Relaxed structures: P63/mcm Zr5Al3C(10-11) on Pm-3m TiRu(110)

1 cell of Zr5Al3C(10-11) on 6 of TiRu(110), with [1-210] along [1-10]; the film is strained by +4.4% and +0.8% in the plane and −2.1% along its normal. The learned potential PET-MAD placed the film on the substrate, for up to three pairs of terminations. DFT then relaxed up to 6 Å on each side of the interface, with the rest of the substrate held and the rest of the film rigid, and the same atoms of each slab alone.

The interface (18 Al, 6 C, 36 Ru, 36 Ti and 30 Zr atoms), relaxed in r2SCAN+rVV10:
126
Lattice="0 8.6652 0 -9.1908 -4.3326 0 0 0 38.4" pbc="T T F"
Ti -9.185 -2.166 6.887
Ti -6.122 -2.166 6.887
Ti -9.185 2.167 6.887
Ti -6.122 2.167 6.887
Ti -3.058 2.167 6.887
Ti -3.058 6.499 6.887
Ru -7.65 -0.003 7.054
Ru -4.587 -0.003 7.054
Ru -1.523 -0.003 7.054
Ru -7.65 4.33 7.054
Ru -4.587 4.33 7.054
Ru -1.523 4.33 7.054
Ti -9.187 -0.001 9.015
Ti -6.123 -0.001 9.015
Ti -3.059 -0.001 9.015
Ti -9.187 4.332 9.015
Ti -6.123 4.332 9.015
Ti -3.059 4.332 9.015
Ru -7.656 -2.167 9.082
Ru -7.656 2.165 9.082
Ru -4.593 2.165 9.082
Ru -1.529 2.165 9.082
Ru -4.593 6.498 9.082
Ru -1.529 6.498 9.082
Ti -6.129 -2.167 11.227
Ti -6.129 2.166 11.227
Ti -3.065 2.166 11.227
Ti -0.002 2.166 11.227
Ti -3.065 6.498 11.227
Ti -0.002 6.498 11.227
Ru -7.658 0 11.252
Ru -4.594 0 11.252
Ru -1.531 -0.001 11.252
Ru -7.658 4.332 11.252
Ru -4.594 4.332 11.252
Ru -1.531 4.332 11.252
Ru -7.664 -2.17 13.386
Ru -4.596 -2.166 13.392
Ti -6.126 0.004 13.389
Ti -3.065 0.008 13.406
Ru -7.67 2.168 13.383
Ru -4.598 2.173 13.395
Ru -1.538 2.158 13.389
Ti -6.142 4.331 13.383
Ti -3.063 4.343 13.398
Ti -0.005 4.34 13.398
Ru -1.543 6.508 13.402
Ti -0.01 8.653 13.399
Ti -6.126 -2.169 15.539
Ru -7.684 0.009 15.512
Ru -4.595 -0.001 15.545
Ti -0.021 2.132 15.546
Ti -6.139 2.185 15.549
Ru -7.678 4.308 15.549
Ru -1.538 4.349 15.53
Ru -4.62 4.361 15.543
Ru -1.539 -0.014 15.605
Ti -3.048 2.171 15.585
Ti -0.031 6.517 15.592
Ti -3.075 6.559 15.596
Ru -7.655 -2.173 17.531
Ti -6.143 -0.018 17.634
Ru -7.727 2.145 17.64
Ru -4.544 2.124 17.609
Ti -3.235 4.509 17.642
Ru -1.46 2.2 17.672
Ti -0.068 4.321 17.71
Ru -4.67 -2.036 17.826
Ti -6.166 4.37 17.777
Ru -1.536 6.505 17.788
Ti -3.038 0.067 17.89
Ti -9.183 4.271 17.935
C -4.511 3.53 19.113
Zr -6.244 2.053 19.756
Zr -2.22 3.725 19.818
Zr -7.799 -1.586 19.929
Al -4.949 -0.579 20.12
Al -1.261 1.059 20.134
Al -8.977 1.197 20.318
Zr -2.3 6.997 20.379
Zr -5.179 4.971 20.604
Zr -8.173 3.884 21.591
Zr -3.913 1.961 21.665
C -5.969 3.043 21.663
Zr -0.502 3.064 22.147
Al -3.003 4.776 22.43
Al -6.986 -2.28 22.612
Zr -6.954 1.015 22.61
Zr -4.18 -1.244 22.83
Al -1.693 0.298 22.78
C -7.84 2.932 23.629
Zr -5.713 3.909 23.719
Zr -0.762 6.322 23.708
Al -4.761 1.149 24.408
Zr -2.275 2.789 24.401
Zr -8.736 -3.824 24.736
Al -8.679 -0.501 24.697
Zr -5.915 -1.426 25.102
Al -3.524 5.489 25.117
Zr -7.445 1.994 25.713
C -0.403 7.26 25.811
Zr -2.549 -0.467 25.911
Zr -4.083 2.95 26.524
Al -6.469 4.701 26.51
Zr -1.256 5.347 26.877
Al -1.314 2.011 26.957
Zr -7.707 -1.349 27.287
Al -5.25 0.346 27.286
Zr -0.024 8.185 27.886
Zr -4.295 6.277 27.994
C -2.184 7.225 27.984
Zr -5.83 2.876 28.661
Al -8.227 1.199 28.764
Zr -3.02 0.456 29.13
Al -3.012 3.751 29.077
Al -7.065 -3.22 29.427
Zr -0.229 2.884 29.487
Zr -1.792 6.325 30.017
Zr -5.957 -0.384 30.107
C -4.027 -1.497 30.221
Al -0.609 0.349 30.719
Zr -7.492 2.997 30.941
Zr -4.625 5.23 30.977
Al -4.604 2.225 31.081
Al -8.668 0.48 31.387
Zr -1.929 3.066 31.558

The strained slab of P63/mcm Zr5Al3C(10-11) alone (18 Al, 6 C and 30 Zr atoms), relaxed in r2SCAN+rVV10:
54
Lattice="0 8.6652 0 -9.1908 -4.3326 0 0 0 25.6" pbc="T T F"
C -4.374 3.253 6.791
Zr -6.3 2.208 6.867
Zr -2.357 3.822 6.863
Zr -7.994 -1.541 7.319
Al -1.384 1.14 7.526
Al -5.308 -0.474 7.677
Al -9.165 1.18 7.931
Zr -5.31 4.955 7.877
Zr -2.402 7.085 7.998
Zr -4.01 2.001 8.802
C -6.139 3.016 8.843
Zr -8.29 3.94 8.928
Zr -0.61 3.093 9.435
Al -3.063 4.75 9.618
Al -7.063 -2.213 9.876
Zr -7.027 1.088 9.873
Zr -4.243 -1.309 10.18
Al -1.804 0.361 10.16
C -7.908 2.976 10.948
Zr -5.778 3.939 10.93
Zr -0.849 6.359 11.01
Al -4.81 1.2 11.676
Zr -2.33 2.859 11.707
Zr -8.799 -3.787 12.038
Al -8.743 -0.464 11.999
Zr -5.978 -1.389 12.404
Al -3.587 5.526 12.419
Zr -7.508 2.031 13.015
C -0.466 7.297 13.113
Zr -2.612 -0.43 13.213
Zr -4.146 2.987 13.826
Al -6.532 4.738 13.812
Zr -1.32 5.384 14.179
Al -1.378 2.048 14.259
Zr -7.77 -1.313 14.589
Al -5.313 0.382 14.588
Zr -0.087 8.222 15.188
Zr -4.358 6.314 15.297
C -2.247 7.261 15.286
Zr -5.893 2.913 15.963
Al -8.29 1.236 16.066
Zr -3.083 0.493 16.433
Al -3.075 3.788 16.379
Al -7.128 -3.183 16.729
Zr -0.292 2.921 16.79
Zr -1.855 6.362 17.32
Zr -6.02 -0.348 17.41
C -4.091 -1.46 17.523
Al -0.672 0.386 18.021
Zr -7.555 3.034 18.244
Zr -4.688 5.267 18.279
Al -4.667 2.262 18.383
Al -8.731 0.517 18.689
Zr -1.992 3.102 18.86

The interface (18 Al, 6 C, 36 Ru, 36 Ti and 30 Zr atoms), relaxed in r2SCAN+rVV10:
126
Lattice="0 8.6652 0 -9.1908 -4.3326 0 0 0 38.4" pbc="T T F"
Ti -9.185 -2.166 6.92
Ti -6.122 -2.166 6.92
Ti -9.185 2.167 6.92
Ti -6.122 2.167 6.92
Ti -3.058 2.167 6.92
Ti -3.058 6.499 6.92
Ru -7.65 -0.003 7.087
Ru -4.587 -0.003 7.087
Ru -1.523 -0.003 7.087
Ru -7.65 4.33 7.087
Ru -4.587 4.33 7.087
Ru -1.523 4.33 7.087
Ti -9.187 -0.001 9.049
Ti -6.123 -0.001 9.049
Ti -3.059 -0.001 9.049
Ti -9.187 4.332 9.049
Ti -6.123 4.332 9.049
Ti -3.059 4.332 9.049
Ru -7.656 -2.167 9.115
Ru -7.656 2.165 9.115
Ru -4.593 2.165 9.115
Ru -1.529 2.165 9.115
Ru -4.593 6.498 9.115
Ru -1.529 6.498 9.115
Ti -6.129 -2.167 11.26
Ru -7.658 0 11.286
Ru -4.594 0 11.286
Ru -1.531 -0.001 11.286
Ti -6.129 2.166 11.26
Ti -3.065 2.166 11.26
Ti -0.002 2.166 11.26
Ru -7.658 4.332 11.286
Ru -4.594 4.332 11.286
Ru -1.531 4.332 11.286
Ti -3.065 6.498 11.26
Ti -0.002 6.498 11.26
Ru -7.66 -2.166 13.426
Ru -4.591 -2.161 13.425
Ti -9.187 0.01 13.436
Ti -6.125 -0.002 13.411
Ti -3.054 -0.004 13.432
Ti -0.007 0.001 13.435
Ru -7.667 2.171 13.424
Ru -4.593 2.164 13.414
Ru -1.526 2.168 13.438
Ti -6.128 4.333 13.412
Ti -3.062 4.338 13.424
Ru -1.531 6.499 13.436
Ti -6.137 2.153 15.544
Ru -4.582 4.334 15.548
Ti -9.169 -2.18 15.64
Ti -6.126 -2.164 15.565
Ru -7.664 0.01 15.572
Ru -4.59 -0.007 15.575
Ru -1.52 -0.008 15.62
Ti -3.036 2.158 15.589
Ru -7.677 4.335 15.577
Ru -1.52 4.363 15.604
Ti -3.057 6.514 15.623
Ti -0.016 6.552 15.649
Ru -4.557 2.199 17.61
Ti -6.203 4.344 17.61
Ru -7.587 -2.131 17.741
Ti -6.142 -0.063 17.71
Ru -1.475 2.114 17.701
Ru -7.7 2.181 17.703
Ru -4.589 6.496 17.71
Ti -3.063 -0.038 17.803
Ti -2.944 4.355 17.761
Ti -0.085 4.447 17.772
Ru -1.534 6.602 17.889
Ti -0.022 0.061 18.088
C -1.387 3.522 19.246
Zr -6.062 2.107 19.665
Al -4.625 4.593 19.731
Zr -3.022 2.028 20.029
Zr -8.221 -0.839 20.06
Al -7.251 5.103 20.227
Zr -4.799 -1.318 20.256
Al -1.902 -0.698 20.389
Zr -8.576 2.497 20.869
Zr -1.992 4.775 20.945
Al -6.428 0.614 21.817
Zr -0.737 1.658 22.098
C -2.752 2.809 22.067
Zr -5.092 3.576 22.255
Zr -6.644 -1.948 22.687
Al -8.984 0.152 22.757
Zr -3.815 0.777 23.037
Al -3.868 6.162 23.019
Zr -1.137 7.085 23.268
Al -7.906 4.258 23.42
C -4.674 2.598 24.196
Zr -2.551 3.641 24.153
Zr -6.878 1.696 24.352
Al -1.567 0.869 24.842
Zr -8.346 -1.732 24.903
Al -5.567 -0.808 25.224
Zr -5.624 4.534 25.263
Al -0.412 5.182 25.644
Zr -2.803 6.932 25.63
Zr -4.332 1.687 26.241
C -6.481 2.621 26.338
Zr -8.628 3.559 26.438
Zr -0.941 2.672 27.049
Al -3.375 4.409 27.011
Zr -7.349 0.686 27.426
Al -7.378 -2.581 27.573
Zr -4.605 -1.664 27.825
Al -2.141 0.074 27.766
Zr -6.095 3.537 28.383
C -8.276 2.601 28.489
Zr -1.222 5.985 28.495
Zr -2.777 2.63 29.178
Al -5.16 0.842 29.3
Zr -9.105 -4.174 29.604
Al -9.143 -0.838 29.682
Al -4.107 5.195 30.056
Zr -6.402 -1.622 30.155
Zr -2.831 -0.643 30.532
Zr -7.919 1.776 30.472
C -0.925 6.908 30.723
Al -6.629 4.353 31.193
Zr -4.398 2.596 31.393
Zr -1.633 5.014 31.439
Al -1.486 1.927 31.529

The strained slab of P63/mcm Zr5Al3C(10-11) alone (18 Al, 6 C and 30 Zr atoms), relaxed in r2SCAN+rVV10:
54
Lattice="0 8.6652 0 -9.1908 -4.3326 0 0 0 25.6" pbc="T T F"
Zr -6.591 2.7 6.616
Al -4.507 4.441 6.766
Zr -3.142 1.925 7.421
C -1.102 2.946 7.418
Zr -8.292 -0.693 7.475
Zr -4.744 -1.62 7.851
Al -7.15 5.17 7.936
Al -2.114 -0.722 8.316
Zr -2.11 4.644 8.426
Zr -8.44 2.548 8.577
Al -6.019 0.886 8.674
Zr -0.789 1.751 9.383
C -2.917 2.7 9.464
Zr -5.077 3.588 9.541
Zr -6.58 -1.604 10.076
Al -9.017 0.128 10.185
Al -3.84 6.16 10.447
Zr -3.809 0.767 10.505
Al -7.778 4.42 10.795
Zr -1.024 7.056 10.775
Zr -2.567 3.638 11.526
C -4.692 2.666 11.594
Zr -6.826 1.714 11.667
Al -1.536 0.903 12.243
Zr -8.315 -1.698 12.305
Al -5.536 -0.774 12.626
Zr -5.593 4.568 12.665
Al -0.381 5.216 13.046
Zr -2.772 6.966 13.031
Zr -4.301 1.721 13.642
C -6.451 2.655 13.74
Zr -8.597 3.593 13.84
Al -3.344 4.443 14.412
Zr -0.91 2.706 14.45
Zr -7.319 0.719 14.828
Al -7.348 -2.547 14.975
Zr -4.574 -1.63 15.227
Al -2.11 0.108 15.167
Zr -6.065 3.571 15.785
C -8.245 2.634 15.89
Zr -1.191 6.019 15.896
Zr -2.747 2.664 16.579
Al -5.129 0.875 16.702
Zr -9.074 -4.14 17.005
Al -9.112 -0.804 17.084
Al -4.077 5.229 17.457
Zr -6.371 -1.588 17.557
Zr -2.8 -0.609 17.933
Zr -7.888 1.81 17.873
C -0.894 6.942 18.125
Al -6.598 4.387 18.595
Zr -4.367 2.63 18.795
Zr -1.603 5.048 18.841
Al -1.455 1.961 18.93

The interface (18 Al, 6 C, 36 Ru, 36 Ti and 30 Zr atoms), relaxed in r2SCAN+rVV10:
126
Lattice="0 8.6652 0 -9.1908 -4.3326 0 0 0 38.4" pbc="T T F"
Ti -9.185 -2.166 6.891
Ti -6.122 -2.166 6.891
Ti -9.185 2.167 6.891
Ti -6.122 2.167 6.891
Ti -3.058 2.167 6.891
Ti -3.058 6.499 6.891
Ru -7.65 -0.003 7.058
Ru -4.587 -0.003 7.058
Ru -1.523 -0.003 7.058
Ru -7.65 4.33 7.058
Ru -4.587 4.33 7.058
Ru -1.523 4.33 7.058
Ti -9.187 -0.001 9.02
Ti -6.123 -0.001 9.02
Ti -3.059 -0.001 9.02
Ti -9.187 4.332 9.02
Ti -6.123 4.332 9.02
Ti -3.059 4.332 9.02
Ru -7.656 -2.167 9.086
Ru -7.656 2.165 9.086
Ru -4.593 2.165 9.086
Ru -1.529 2.165 9.086
Ru -4.593 6.498 9.086
Ru -1.529 6.498 9.086
Ti -6.129 -2.167 11.231
Ti -6.129 2.166 11.231
Ti -3.065 2.166 11.231
Ti -0.002 2.166 11.231
Ti -3.065 6.498 11.231
Ti -0.002 6.498 11.231
Ru -7.658 0 11.257
Ru -4.594 0 11.257
Ru -1.531 -0.001 11.257
Ru -7.658 4.332 11.257
Ru -4.594 4.332 11.257
Ru -1.531 4.332 11.257
Ru -7.66 -2.166 13.405
Ru -4.602 -2.161 13.38
Ti -9.181 -0.004 13.418
Ti -6.129 -0.003 13.393
Ti -3.066 0.006 13.385
Ti 0 0.002 13.412
Ru -7.662 2.155 13.402
Ru -4.599 2.159 13.391
Ru -1.523 2.164 13.396
Ti -6.136 4.327 13.409
Ti -3.055 4.329 13.377
Ru -1.526 6.5 13.396
Ti -3.042 2.148 15.544
Ru -7.671 4.309 15.546
Ru -4.588 4.336 15.489
Ru -1.521 4.32 15.543
Ti -3.079 6.529 15.519
Ti -9.181 -2.151 15.627
Ti -6.128 -2.095 15.588
Ru -7.653 -0.002 15.604
Ru -4.588 0 15.553
Ru -1.525 0.015 15.57
Ti -6.149 2.07 15.595
Ti -9.18 2.153 15.602
Ti -6.064 4.3 17.549
Ru -4.555 -2.132 17.616
Ru -4.557 2.139 17.553
Ti -3.078 4.347 17.606
Ru -1.631 6.496 17.57
Ru -7.585 -2.215 17.674
Ti -3.067 0.037 17.741
Ti -9.105 0.041 17.841
Ti -0.07 0.031 17.782
Ru -7.646 2.143 17.829
Ru -1.469 2.235 17.767
Ti -6.03 -0.208 18.377
Al -0.513 6.599 19.642
Al -4.63 5.173 19.735
Al -8.786 -1.923 19.843
Zr -7.311 4.15 19.845
Zr -4.938 2.102 20.03
Zr -1.886 3.974 20.132
C -5.644 -0.037 20.626
Zr -3.638 -1.008 20.7
Zr -7.784 0.752 20.953
Zr -0.338 0.109 21.375
Zr -6.539 -1.984 21.833
Al -2.722 1.707 21.835
Zr -3.946 4.333 22.247
Al -1.412 5.987 22.214
Al -6.788 3.263 22.3
C -7.446 -0.172 22.973
Zr -5.355 0.801 22.991
Zr -0.399 3.231 23.053
Al -4.33 -1.87 23.683
Zr -1.851 -0.231 23.746
Al -8.269 -3.603 23.99
Zr -8.405 1.71 24.16
Al -3.132 2.4 24.448
Zr -5.473 4.157 24.549
Zr -7.08 -1.099 25.086
C -0.038 4.167 25.184
Zr -2.184 5.105 25.284
Zr -3.718 -0.143 25.897
Al -6.104 1.608 25.883
Zr -0.889 2.252 26.264
Al -0.955 7.592 26.303
Zr -7.364 4.185 26.623
Al -4.911 5.913 26.658
Zr -8.847 0.766 27.289
C -1.784 4.144 27.347
Zr -3.909 3.191 27.384
Al -7.867 -1.927 28.146
Zr -5.457 -0.24 28.065
Al -2.644 0.639 28.445
Zr -2.648 6.051 28.442
Al -6.672 2.342 28.759
Zr -9.069 4.031 28.855
Zr -1.38 3.179 29.39
C -3.552 4.104 29.447
Zr -5.674 5.101 29.537
Zr -7.242 -0.035 30.318
Zr -4.386 2.165 30.433
Al -0.443 5.899 30.363
Al -4.313 -1.038 30.55
Al -8.334 -2.704 30.8
Zr -1.621 -0.025 30.968
Zr -3.362 4.907 31.431
Zr -7.28 3.289 31.52
C -5.279 3.868 31.564

The strained slab of P63/mcm Zr5Al3C(10-11) alone (18 Al, 6 C and 30 Zr atoms), relaxed in r2SCAN+rVV10:
54
Lattice="0 8.6652 0 -9.1908 -4.3326 0 0 0 25.6" pbc="T T F"
Zr -7.694 3.938 6.719
Al -0.973 6.533 6.912
Al -5.01 4.887 7.2
Zr -5.001 1.877 7.382
Zr -2.104 3.981 7.4
Al -8.877 -1.911 7.519
C -5.603 -0.093 8.082
Zr -3.651 -1.177 8.234
Zr -7.809 0.769 8.294
Zr -0.248 -0.061 8.741
Al -2.648 1.636 9.021
Zr -6.555 -2.007 9.16
Al -6.667 3.351 9.254
Al -1.362 5.888 9.519
Zr -3.786 4.248 9.635
C -7.426 -0.142 10.294
Zr -5.332 0.83 10.342
Zr -0.391 3.242 10.396
Al -4.366 -1.911 11.033
Zr -1.828 -0.284 11.033
Al -8.251 -3.58 11.306
Zr -8.35 1.742 11.45
Al -3.063 2.361 11.741
Zr -5.506 4.115 11.781
Zr -7.046 -1.107 12.381
C -0.004 4.16 12.479
Zr -2.15 5.098 12.578
Zr -3.684 -0.15 13.191
Al -6.07 1.6 13.177
Zr -0.856 2.245 13.559
Al -0.921 7.584 13.597
Zr -7.33 4.178 13.917
Al -4.877 5.905 13.953
Zr -8.813 0.759 14.583
C -1.75 4.137 14.641
Zr -3.875 3.183 14.679
Al -7.833 -1.935 15.441
Zr -5.423 -0.248 15.36
Al -2.61 0.632 15.739
Zr -2.615 6.044 15.737
Al -6.638 2.335 16.053
Zr -9.035 4.024 16.149
Zr -1.346 3.172 16.684
C -3.519 4.096 16.741
Zr -5.641 5.093 16.831
Zr -7.209 -0.042 17.613
Zr -4.352 2.157 17.728
Al -0.409 5.891 17.658
Al -4.279 -1.045 17.844
Al -8.3 -2.712 18.094
Zr -1.587 -0.032 18.262
Zr -3.328 4.899 18.725
Zr -7.246 3.282 18.815
C -5.246 3.861 18.858
